Relaxed point defects in TiMgSi2Te6 (R3)

Each is one defect in a periodic cell, named by the atoms that it adds and removes. Nearby atoms may have rearranged, and its site needn't be the most stable one. Unless it was free, the lattice is the bulk crystal's, which may come from another functional.

One Mg vacancy (Mg6Si14Te42Ti7), relaxed in r2SCAN:
69
Lattice="3.505 10.118 -7.2774 -7.0099 8.0944 7.2774 10.5149 2.0236 7.2774" pbc="T T T"
Si 3.516 10.096 -6.13
Te 1.099 5.927 -1.801
Te 4.599 8.239 -1.796
Te 1.387 10.127 -1.847
Te 8.327 10.206 -1.777
Te 1.131 14.312 -1.79
Te 4.618 12.073 -1.746
Si 0.038 12.136 -1.184
Si 3.523 6.058 -1.144
Si 7.029 12.241 -1.069
Ti 0.038 4.029 0.003
Mg 0.068 8.11 -0.043
Mg 7.013 8.078 -0.012
Ti 3.515 10.128 0.011
Ti 10.507 10.118 0.016
Mg 3.521 14.195 0.032
Ti -0.007 16.17 0.009
Si 3.536 6.089 1.138
Si -0.075 12.081 1.097
Si 7.027 12.133 1.213
Te -1.412 10.013 1.641
Te -1.173 14.245 1.746
Te -1.074 2.151 1.8
Te 2.192 4.057 1.793
Te 5.942 5.937 1.811
Te 2.432 8.244 1.814
Te 9.454 8.205 1.762
Te 5.693 10.092 1.811
Te 12.704 10.086 1.794
Te 2.344 11.979 1.795
Te 2.141 16.151 1.823
Te -1.076 18.073 1.8
Te -0.992 5.972 1.869
Te 9.452 11.993 1.852
Te 5.889 14.246 1.981
Te 8.174 10.189 5.341
Te 4.842 12.246 5.275
Te 8.168 14.063 5.291
Te 8.347 5.985 5.414
Te 1.055 14.04 5.437
Te 8.095 1.897 5.483
Te -2.41 7.922 5.5
Te -5.912 10.246 5.477
Te 1.031 10.265 5.468
Te -2.166 12.138 5.455
Te 4.569 16.364 5.453
Te 8.327 18.206 5.46
Te 4.623 4.317 5.635
Te 1.466 6.147 5.59
Si 7.159 8.036 6.144
Si 3.476 14.19 6.074
Si 0.015 8.12 6.184
Te 4.569 8.405 6.22
Ti 6.976 12.19 6.918
Mg 6.973 16.147 7.221
Mg 7.027 4.005 7.311
Mg -3.473 10.127 7.258
Ti 0.056 12.102 7.275
Ti 3.443 6.093 7.635
Te 5.535 10.062 8.35
Si 7.146 8.006 8.425
Si 3.493 14.106 8.36
Si -0.062 8.095 8.474
Te 5.93 13.876 8.957
Te -1.133 10.275 9.112
Te 2.156 12.133 9.053
Te 5.778 6.044 9.203
Te 2.307 7.907 9.272
Si 3.5 10.108 13.418
